Relaxed point defects in Sr2PI (R-3m)

Each is one defect in a periodic cell, named by the atoms that it adds and removes. Nearby atoms may have rearranged, and its site needn't be the most stable one. Unless it was free, the lattice is the bulk crystal's, which may come from another functional.

Rb in place of one Sr atom (I12P12RbSr23, charge +1, atomic moments summing to 0.9 μB), relaxed in r2SCAN:
48
Lattice="-9.0609 2.6157 -7.8349 -2.2652 -9.1548 -7.8349 -11.3261 1.3078 7.8349" pbc="T T T"
I -11.323 -6.536 -15.664
P -11.34 -3.832 -11.843
Sr -6.766 -6.53 -10.211
Sr -13.624 -2.61 -10.21
Sr -9.039 -2.594 -10.213
Rb -11.336 -6.54 -9.912
I -18.139 -5.215 -7.851
I -11.336 -1.323 -7.859
I -13.73 -5.155 -7.755
I -8.932 -5.161 -7.763
Sr -9.062 -7.846 -5.457
Sr -4.569 -7.814 -5.507
Sr -20.35 -3.899 -5.49
Sr -11.325 -3.928 -5.459
Sr -6.792 -3.918 -5.45
Sr -13.666 -0.048 -5.525
Sr -9.054 -0.047 -5.508
Sr -15.876 -3.918 -5.428
P -11.404 1.266 -4.021
P -6.724 1.255 -4.007
P -15.856 -6.539 -3.921
P -11.319 -6.535 -3.933
P -6.784 -6.538 -3.925
P -18.137 -2.623 -3.902
P -13.583 -2.599 -3.925
P -9.057 -2.604 -3.925
P -4.515 -2.607 -3.94
P -15.831 1.303 -3.924
Sr -13.579 -5.226 -2.407
Sr -9.059 -5.229 -2.411
Sr -15.849 -1.307 -2.393
Sr -11.313 -1.346 -2.39
Sr -6.808 -1.337 -2.376
Sr -2.244 -1.296 -2.394
Sr -18.108 2.624 -2.409
Sr -13.618 2.649 -2.388
I -15.82 -3.903 -0.014
I -11.323 -3.941 -0.014
I -6.817 -3.938 -0.021
I -18.088 0.023 -0.017
I -13.554 0.02 -0.036
I -4.546 -0.005 -0.022
I -9.061 -0.154 0.079
Sr -13.554 -2.542 2.311
Sr -15.776 1.304 2.309
Sr -9.063 -2.633 2.405
Sr -11.311 1.316 2.384
P -11.325 -1.307 3.914

Rb in place of one Sr atom (I12P12RbSr23, atomic moments summing to 0.5 μB), relaxed in r2SCAN:
48
Lattice="-9.0609 2.6157 -7.8349 -2.2652 -9.1548 -7.8349 -11.3261 1.3078 7.8349" pbc="T T T"
P -11.324 -3.82 -11.849
Sr -6.776 -6.55 -10.221
Sr -13.606 -2.626 -10.22
Sr -9.053 -2.607 -10.223
Rb -11.341 -6.56 -9.944
I -18.122 -5.229 -7.856
I -11.329 -1.333 -7.863
I -13.722 -5.167 -7.753
I -8.937 -5.167 -7.757
Sr -20.364 -3.919 -5.472
Sr -11.331 -3.929 -5.452
Sr -13.645 -0.04 -5.483
Sr -9.06 -7.858 -5.447
Sr -4.535 -7.881 -5.448
Sr -15.869 -3.933 -5.427
Sr -6.79 -3.929 -5.442
Sr -9.086 0.005 -5.445
P -11.421 1.249 -4.034
P -6.692 1.247 -4.016
P -15.849 -6.555 -3.917
P -11.316 -6.54 -3.927
P -6.782 -6.547 -3.922
P -18.134 -2.632 -3.905
P -13.6 -2.634 -3.915
P -9.056 -2.613 -3.923
P -4.513 -2.616 -3.934
P -15.869 1.295 -3.914
Sr -13.583 -5.237 -2.402
Sr -9.05 -5.235 -2.411
Sr -15.854 -1.316 -2.393
Sr -11.332 -1.295 -2.433
Sr -6.805 -1.327 -2.388
Sr -2.251 -1.307 -2.388
Sr -18.112 2.618 -2.4
Sr -13.579 2.595 -2.432
I -15.832 -3.928 -0.008
I -11.32 -3.941 -0.025
I -6.811 -3.944 -0.019
I -18.108 0.015 -0.008
I -13.559 0.009 -0.033
I -4.555 -0.007 -0.026
I -20.384 3.919 -0.002
I -9.061 -0.16 0.087
Sr -13.556 -2.556 2.316
Sr -15.781 1.295 2.315
Sr -9.069 -2.637 2.408
Sr -11.307 1.313 2.388
P -11.327 -1.305 3.919

Rb in place of one Sr atom (I23P23RbSr45, charge -1), relaxed in r2SCAN:
92
Lattice="0 2.6157 15.6697 13.5913 -2.6157 7.8349 11.3261 11.7704 0" pbc="T T T"
Sr 2.216 1.276 2.433
Sr 9.052 5.238 2.403
Sr 11.322 9.205 2.434
P 13.705 10.391 3.821
P 6.811 -1.306 3.931
P 4.52 2.609 3.92
P 9.055 2.617 3.921
P 6.772 6.515 3.915
P 11.321 6.538 3.915
Sr 4.504 -0.022 5.422
Sr 6.776 3.916 5.443
Sr 11.318 3.935 5.44
Sr 18.117 7.847 5.442
Sr 9.043 7.87 5.414
Sr 13.599 7.871 5.414
Sr 9.057 0.006 5.454
Rb 11.327 11.771 5.707
I 6.803 1.314 7.846
I 11.309 1.321 7.822
I 15.869 1.307 7.82
I 9.041 5.22 7.842
I 13.593 5.24 7.82
I 18.088 5.215 7.822
I 4.532 5.25 7.845
I 15.857 9.16 7.844
I 20.367 9.163 7.822
I 2.393 1.392 7.944
I 11.321 9.014 7.938
Sr 9.064 2.613 10.239
Sr 18.101 2.6 10.238
Sr 13.585 2.672 10.19
Sr 6.799 6.535 10.24
Sr 20.333 6.511 10.186
Sr 15.837 6.55 10.235
Sr 9.063 10.466 10.236
Sr 13.588 10.47 10.234
Sr 18.126 10.468 10.241
Sr 11.366 -1.335 10.267
Sr 4.545 2.625 10.262
Sr 11.318 6.539 10.256
P 13.589 0.133 11.656
P 22.534 7.778 11.655
P 9.061 0.003 11.754
P 2.264 3.928 11.774
P 6.807 3.93 11.773
P 11.311 3.94 11.766
P 15.858 3.948 11.754
P 18.091 7.847 11.75
P 9.048 7.851 11.771
P 13.585 7.857 11.772
P 11.326 11.773 11.761
P 15.857 11.771 11.77
Sr 20.401 9.13 13.244
Sr 6.806 1.301 13.284
Sr 11.354 1.299 13.255
Sr 15.825 1.305 13.251
Sr 4.531 5.228 13.287
Sr 9.062 5.236 13.295
Sr 13.588 5.232 13.276
Sr 18.122 5.232 13.271
Sr 6.793 9.153 13.289
Sr 11.319 9.158 13.286
Sr 15.853 9.158 13.285
Sr 13.595 13.079 13.288
I 4.547 2.627 15.66
I 9.057 2.63 15.681
I 13.592 2.622 15.681
I 6.787 6.537 15.679
I 11.328 6.54 15.683
I 15.859 6.535 15.68
I 20.387 6.536 15.681
I 9.057 10.444 15.659
I 13.586 10.45 15.661
I 18.131 10.442 15.66
I 22.528 10.533 15.776
Sr 15.907 11.743 18.025
Sr 13.593 0.001 18.075
Sr 6.782 3.918 18.077
Sr 11.321 3.922 18.078
Sr 15.857 3.916 18.076
Sr 18.134 7.84 18.076
Sr 13.588 7.855 18.071
Sr 20.386 11.775 18.096
P 11.332 1.314 19.609
P 13.588 5.231 19.59
P 18.125 5.223 19.594
P 15.872 9.131 19.585
P 20.389 9.147 19.611
Sr 13.59 2.62 21.124
Sr 15.853 6.533 21.109
Sr 22.651 10.463 21.125
I 13.587 -0.002 23.487
